Relaxed structures from a DFT study of interstitial O near the interface of amorphous HfO2 on amorphous In3GaZn2O8

They can include metastable forms and reference structures, such as a clean host or a free molecule. Learned potentials proposed many of the starting structures, and made any amorphous part.

A periodic cell (Ga20Hf80In60O321Zn40), relaxed in HSE06:
521
Lattice="11 11 0 -11 11 0 0 0 26.6804" pbc="T T T"
O 4.345 5.777 0.32
In 1.722 9.235 0.257
O 4.346 16.777 0.329
In 1.724 20.239 0.266
O -5.953 11.031 0.531
O 5.062 11.017 0.518
O -7.517 8.284 0.724
O 3.482 8.284 0.708
Ga 0.831 15.074 0.743
Ga 0.833 4.071 0.754
O -0.488 5.391 0.915
O -0.492 16.391 0.912
In -1.358 1.817 0.959
In -1.352 12.821 0.955
O 0.416 7.779 1.111
Zn -5.932 12.888 1.112
Zn 5.103 12.876 1.092
O 0.419 18.776 1.118
O -3.967 5.299 1.438
Zn -4.086 7.39 1.399
Zn 6.907 7.4 1.422
O -3.968 16.311 1.425
O -3.568 9.677 1.464
O 7.434 9.67 1.472
O -2.137 7.357 1.559
O -2.138 18.355 1.556
In -1.388 9.402 1.79
In -1.384 20.392 1.797
O 0.607 2.582 1.913
O 0.699 10.214 1.883
In -9.095 11.934 1.937
In 1.912 11.935 1.901
O 0.613 13.584 1.905
O 1.944 16.067 1.95
O 0.705 21.204 1.901
O 1.946 5.063 1.962
In -6.137 9.522 1.957
In 4.854 9.519 1.953
In 3.662 6.525 2.096
In 3.67 17.53 2.11
Zn -3.783 11.417 2.303
Zn 7.221 11.403 2.324
In -2.102 16.276 2.346
In -2.094 5.274 2.35
Ga 0.741 6.459 2.396
O -7.438 13.147 2.439
O 3.577 13.134 2.401
Zn -5.058 15.137 2.445
Ga 0.733 17.454 2.403
O -1.765 11.414 2.485
O 9.239 11.406 2.491
O -4.546 13.292 2.511
O 6.455 13.288 2.516
Zn 5.937 15.135 2.47
O -5.598 7.626 2.735
O 5.374 7.627 2.747
O -1.817 3.212 2.772
O -1.816 14.215 2.771
O -7.885 10.4 2.926
O 3.11 10.408 2.909
Zn 3.017 14.794 3.204
Zn 3.027 3.818 3.27
O 2.123 7.365 3.257
O 2.12 18.341 3.285
O 4.606 5.041 3.441
O 4.589 16.039 3.461
O -5.234 10.71 3.551
O 5.761 10.705 3.55
O -0.516 16.97 3.649
O -0.5 5.985 3.651
In 1.526 9.257 3.685
In 1.534 20.242 3.703
Zn 4.2 11.842 3.84
O -0.736 9.111 3.879
Zn -6.799 11.838 3.856
O -0.738 20.085 3.885
In 0.008 3.333 4.006
Zn 7.782 13.438 3.972
Zn -3.225 13.452 3.97
In 0.004 14.358 4.005
O -3.092 5.645 4.238
O -3.112 16.631 4.234
O 0.649 1.268 4.314
O 0.638 12.29 4.322
In -1.072 11.122 4.529
In 9.93 11.098 4.539
In -5.173 6.622 4.639
O 1.846 3.999 4.749
In 5.749 6.59 4.655
In -1.744 7.4 4.669
O 1.875 14.955 4.721
In -1.771 18.384 4.691
O -3.686 8.141 4.844
O 7.257 8.103 4.828
O -3.006 11.689 4.944
O 7.998 11.676 4.949
In 6.616 9.932 5.326
In -4.385 9.951 5.332
O -7.548 12.329 5.51
O 3.444 12.304 5.496
O -1.199 3.681 5.637
O -1.221 14.648 5.64
O 3.942 18.018 5.615
O 3.813 6.907 5.673
O 1.826 9.295 5.735
O -3.951 14.109 5.679
O 7.065 14.105 5.672
O -9.159 9.333 5.755
Ga -2.929 15.67 5.845
Ga -2.904 4.662 5.852
In 2.72 16.344 5.997
In 2.586 5.259 6.216
O -4.663 5.533 6.336
O -6.267 9.745 6.34
O 4.717 9.707 6.322
In -9.489 12.07 6.26
In 1.505 12.117 6.258
O -4.69 16.533 6.354
Ga -7.655 8.493 6.529
Ga 3.328 8.468 6.511
O -0.375 11.012 6.538
O 10.637 10.997 6.535
O -1.096 7.907 6.557
O 0.999 17.328 6.608
O -1.282 19.061 6.571
Zn 5.496 14.615 6.842
Ga -6.754 11.434 6.921
Ga 4.236 11.405 6.906
In -3.403 12.434 6.94
Zn -5.502 14.612 6.883
Zn 0.312 9.16 6.983
In 7.594 12.435 6.954
Zn 0.302 20.099 6.976
O -3.577 10.373 7.217
O 7.381 10.379 7.212
O -5.447 12.597 7.419
O 5.531 12.597 7.387
O 3.819 15.349 7.401
O -2.166 16.333 7.412
O 3.827 4.278 7.5
O -2.187 5.297 7.459
O 1.008 5.494 7.483
In -0.433 3.949 7.664
In -0.531 14.885 7.678
O 1.04 16.357 7.734
O 0.832 2.225 7.916
Ga -1.848 7.029 7.943
O -8.27 11.294 7.926
O 2.714 11.284 7.907
O 0.808 13.224 7.928
Ga -1.891 18.064 7.943
O -1.939 2.297 8.068
O -1.97 13.28 8.097
Zn -4.628 6.061 8.157
O 2.796 8.108 8.243
Zn -4.679 17.067 8.174
O 2.859 19.121 8.276
In -0.726 11.544 8.579
In 10.289 11.554 8.561
O -3.459 7.554 8.736
O 7.498 7.546 8.759
O -4.678 15.097 8.817
O 6.314 15.084 8.78
O 0.467 9.749 8.875
O 0.475 20.742 8.864
Zn 1.465 6.708 8.974
In -3.982 9.658 9.097
In 7.004 9.661 9.091
Zn 1.495 17.802 9.065
O -0.593 7.006 9.294
O -0.612 18.024 9.274
Zn -5.594 12.319 9.431
Zn 5.392 12.34 9.405
Zn -8.886 12.927 9.361
Zn 2.097 12.933 9.366
In -8.374 9.797 9.531
In 2.612 9.787 9.524
In 4.273 15.492 9.463
In 4.285 4.466 9.55
O -5.998 10.391 9.591
O 4.988 10.405 9.575
In -2.999 3.358 9.738
O -1.976 10.03 9.746
O 9.016 10.037 9.727
O 7.26 12.261 9.722
O -0.976 4.22 9.787
O -5.729 6.416 9.819
O 5.237 6.42 9.836
O -3.733 12.249 9.769
In -3.028 14.344 9.794
O -1.02 15.219 9.797
O -7.03 13.457 9.894
O 3.956 13.492 9.862
O 2.638 5.645 10.252
Ga -0.502 8.785 10.268
O 2.676 16.659 10.267
Ga -0.519 19.798 10.257
O -0.592 1.182 10.514
O -0.591 12.194 10.524
O 1.317 8.02 10.722
O 2.307 11.451 10.738
O 1.295 19.024 10.723
Ga -1.206 5.887 10.777
O -8.696 11.443 10.751
Ga -1.224 16.899 10.77
In -3.995 7.04 10.979
In 6.978 7.05 10.989
In 3.744 7.177 11.141
O 1.634 2.954 11.186
O -2.999 5.252 11.156
O -4.377 9.052 11.158
O 6.62 9.071 11.153
In 8.498 11.58 11.24
O 1.623 13.967 11.177
O -3.017 16.265 11.181
In 3.803 18.171 11.153
O -1.844 7.647 11.328
In -2.48 11.571 11.269
O -1.858 18.657 11.319
O -7.444 9.134 11.547
O 3.555 9.148 11.539
Ga 5.143 10.133 11.539
In -0.405 3.014 11.572
Ga -5.849 10.121 11.553
In -0.41 14.026 11.59
O -2.5 2.699 11.76
Zn -10.261 11.374 11.845
Zn 0.751 11.381 11.85
O -2.501 13.696 11.798
In -7.452 12.915 11.929
In 3.55 12.926 11.914
O 4.028 4.062 12.117
In 2.015 4.773 12.11
O -0.21 9.682 12.086
In 2.022 15.778 12.11
O -0.213 20.678 12.085
O -0.14 5.217 12.17
O -5.593 11.877 12.234
O 5.406 11.887 12.217
O 4.015 15.043 12.152
O -0.139 16.231 12.157
O 5.386 6.75 12.549
O -5.587 6.727 12.551
In 1.31 8.319 12.792
In 1.313 19.316 12.79
Zn -2.959 4.201 12.905
Zn -2.969 15.216 12.918
O -2.953 10.68 13.033
O 8.046 10.698 13.018
In -1.888 8.785 13.085
In -1.893 19.793 13.078
O -0.178 1.514 13.157
O 2.586 6.588 13.17
O -0.182 12.51 13.16
O 2.595 17.592 13.172
Ga 4.957 5.097 13.278
Ga 4.966 16.078 13.283
O -8.385 12.006 13.571
O 2.606 12.008 13.555
O -5.801 9.847 13.671
O 5.196 9.862 13.67
O -4.625 15.098 13.807
O 6.391 15.088 13.808
O -0.31 7.485 13.862
O 1.217 14.933 13.949
O -0.314 18.489 13.857
O 1.23 3.931 13.959
Zn -5.13 8.04 13.984
Zn 5.862 8.054 13.978
O -3.273 7.735 14.105
O 7.721 7.745 14.101
Hf -4.645 11.413 14.215
Hf 6.356 11.419 14.209
Zn -7.629 10.366 14.335
Zn 3.366 10.376 14.328
O -1.81 4.594 14.419
Hf -0.034 5.574 14.374
O -1.812 15.6 14.421
Hf -0.037 16.581 14.371
Hf 1.189 2.03 14.687
O 2.23 8.771 14.652
Zn -1.211 11.737 14.708
Zn 9.788 11.736 14.699
Hf 1.189 13.034 14.685
O 2.228 19.769 14.654
O 4.31 5.306 15.016
O 4.32 16.304 15.02
O -5.789 12.928 15.104
O 5.209 12.928 15.101
Hf 3.129 7.002 15.348
Hf 3.13 17.998 15.348
O -10.508 10.955 15.395
O 0.493 10.957 15.396
O -2.928 11.466 15.39
O 8.074 11.457 15.386
Zn -2.711 6.718 15.579
Zn -2.715 17.724 15.575
O -0.558 2.443 15.665
O -6.11 7.979 15.676
O 4.89 7.983 15.673
O -0.557 13.447 15.665
O 1.48 5.919 15.82
Hf -5.183 14.903 15.78
Hf 5.823 14.9 15.781
O 1.479 16.916 15.816
O -5.137 10.765 16.184
O 5.867 10.769 16.185
O -8.539 13.376 16.235
O 2.463 13.382 16.23
O -0.994 5.951 16.255
O -7.879 10.718 16.292
O 3.121 10.723 16.287
O -0.995 16.956 16.253
Hf -1.744 3.867 16.44
O -4.046 5.452 16.393
O -3.518 13.818 16.395
O 7.485 13.811 16.393
Hf -1.745 14.871 16.439
O -4.05 16.456 16.39
Hf -9.629 9.742 16.679
Hf 1.373 9.744 16.678
Hf -6.66 12.213 16.85
Hf 4.345 12.214 16.85
O -3.358 7.942 17.07
O 7.643 7.944 17.068
Hf -5.188 8.937 17.204
Hf 5.813 8.939 17.201
O 2.485 7.835 17.263
Hf -3.215 11.928 17.319
Hf 7.787 11.922 17.316
O -6.344 14.398 17.347
O 4.664 14.395 17.348
O 2.482 18.831 17.262
O -0.203 8.297 17.383
O -0.203 19.297 17.384
O 0.143 4.12 17.599
Hf 0.647 6.422 17.645
O 0.142 15.123 17.598
Hf 0.647 17.422 17.642
O -1.531 10.697 17.671
O 9.471 10.695 17.671
Hf 2.023 3.322 17.913
Hf 2.022 14.323 17.91
O -1.75 2.088 18.245
O -2.361 4.664 18.221
O -1.751 13.091 18.244
O -2.361 15.668 18.219
Hf -1.957 8.819 18.346
O -5.056 12.277 18.325
O 5.948 12.275 18.326
Hf -1.957 19.818 18.347
Hf -3.915 6.028 18.356
O -5.688 7.397 18.436
O 5.312 7.398 18.433
Hf -3.917 17.03 18.354
O -6.502 9.901 18.53
O 4.498 9.902 18.526
O -3.779 10.032 18.524
O 7.223 10.03 18.524
O -9.71 10.682 18.477
O 1.291 10.683 18.474
O 2.185 5.192 18.71
O -7.635 12.892 18.683
O 3.365 12.893 18.679
O 2.185 16.192 18.709
O 0.902 2.145 19.128
O 0.9 13.146 19.125
Hf -0.511 0.577 19.23
Hf -0.511 11.579 19.228
O -5.018 15.815 19.329
O 5.983 15.815 19.332
Hf -0.942 3.688 19.436
Hf -7.372 8.157 19.402
Hf 3.627 8.156 19.396
Hf -5.757 14.001 19.449
Hf 5.246 14 19.449
Hf -0.942 14.691 19.433
O -0.306 5.889 19.508
O -2.645 7.199 19.502
O -0.306 16.892 19.506
O -2.648 18.199 19.501
O 1.515 7.734 19.755
O 1.517 18.736 19.758
O -0.978 9.502 19.999
Hf -5.102 10.703 20.033
Hf 5.899 10.703 20.032
O -0.977 20.5 20
Hf -8.5 11.687 20.094
Hf 2.501 11.687 20.09
O -4.171 13.448 20.514
O 6.83 13.449 20.516
Hf 1.537 5.793 20.635
Hf 1.538 16.794 20.635
O -1.163 1.954 20.705
O -2.278 4.51 20.735
O 3.634 6.569 20.658
O 2.722 9.727 20.744
O -6.481 12.042 20.729
O 4.52 12.044 20.725
O -1.164 12.956 20.702
O -2.278 15.511 20.732
O 3.635 17.567 20.66
O -8.278 9.728 20.75
O -5.928 9.035 20.911
O 5.073 9.034 20.905
O 0.493 4.004 21.035
O -10.359 11.199 21.004
O 0.642 11.2 21
O 0.493 15.006 21.031
Hf -1.69 6.351 21.141
Hf -1.69 17.352 21.139
Hf 0.713 9.087 21.192
O -6.697 14.694 21.152
O 4.304 14.695 21.153
Hf 0.713 20.087 21.196
O -3.677 10.64 21.387
O 7.322 10.64 21.388
O -8.694 12.934 21.722
O 2.307 12.935 21.717
O 0.116 6.99 21.882
O 0.116 17.991 21.883
Hf -3.507 14.496 21.997
Hf 7.493 14.497 22
Hf 0.323 2.158 22.08
O -2.947 7.613 22.102
Hf 0.324 13.16 22.075
O -2.946 18.616 22.102
Hf 4.399 5.497 22.23
Hf 4.399 16.497 22.232
O -4.584 5.217 22.393
O -4.583 16.216 22.389
O 2.265 5.642 22.534
O 2.264 16.643 22.535
Hf -7.092 9.148 22.604
Hf 3.909 9.145 22.597
Hf -2.78 9.528 22.663
Hf 8.219 9.53 22.668
Hf -6.841 13.154 22.656
Hf 4.161 13.155 22.653
O 1.971 8.569 22.821
O -0.765 9.409 22.796
O 1.97 19.57 22.827
O -0.766 20.408 22.801
O -2.136 5.366 23.081
O -6.787 11.043 23.126
O 4.214 11.041 23.117
O -2.134 16.366 23.074
O -2.099 2.623 23.279
O -6.199 7.379 23.276
O 4.804 7.377 23.27
O -4.8 13.365 23.259
O 6.2 13.366 23.26
O -2.101 13.624 23.277
O 4.044 4.054 23.637
O 4.043 15.055 23.638
O 0.604 0.685 23.724
O 0.603 11.687 23.715
O 0.43 3.255 23.82
Hf -3.725 6.59 23.804
Hf 1.357 6.872 23.82
O 0.429 14.258 23.814
Hf -3.723 17.59 23.8
Hf 1.358 17.872 23.823
O -2.373 10.917 24.246
O 8.628 10.919 24.249
O -3.704 8.65 24.264
O 7.293 8.65 24.267
Hf -1.276 4.219 24.554
O -7.784 12.832 24.566
O 3.216 12.83 24.557
Hf -1.28 15.224 24.551
Hf -0.477 10.257 24.686
Hf -3.455 12.708 24.671
Hf 7.545 12.707 24.673
Hf -0.478 21.254 24.692
O 3.761 9.208 24.841
O -0.057 5.916 24.907
O -7.244 9.211 24.853
O -4.854 11.201 24.943
O 6.148 11.199 24.935
O -0.054 16.916 24.907
O -5.232 5.811 25.006
O 5.77 5.811 25
O 2.819 6.314 25.041
O 2.82 17.313 25.045
O 0.598 8.513 25.234
Hf 1.176 12.911 25.249
O 0.598 19.512 25.243
Hf 1.175 1.907 25.261
Hf -6.863 11.127 25.27
Hf 4.14 11.123 25.258
O -2.958 3.514 25.482
O -2.574 6.252 25.485
O -2.961 14.515 25.479
O -2.568 17.248 25.476
Hf 3.852 4.341 25.603
Hf -6.501 7.399 25.592
Hf 4.503 7.398 25.585
Hf 3.857 15.343 25.604
Hf -3.689 9.903 26.071
Hf 7.305 9.902 26.079
O -0.143 0.576 26.196
O -0.403 3.123 26.211
O -1.687 9.159 26.215
O -0.139 11.581 26.188
O -0.403 14.126 26.203
O -1.691 20.158 26.218
O 2.164 3.518 26.278
Zn -4.237 4.686 26.312
O 2.168 14.516 26.273
Zn -4.239 15.689 26.305
Hf -0.962 7.116 26.36
O -5.732 14.193 26.407
O 5.276 14.189 26.393
Hf -0.963 18.116 26.362
O -4.945 8.314 26.547
O -8.615 11.295 26.508
O 2.389 11.288 26.494
O 6.054 8.309 26.554
O -3.032 11.97 26.623
O 7.96 11.97 26.628
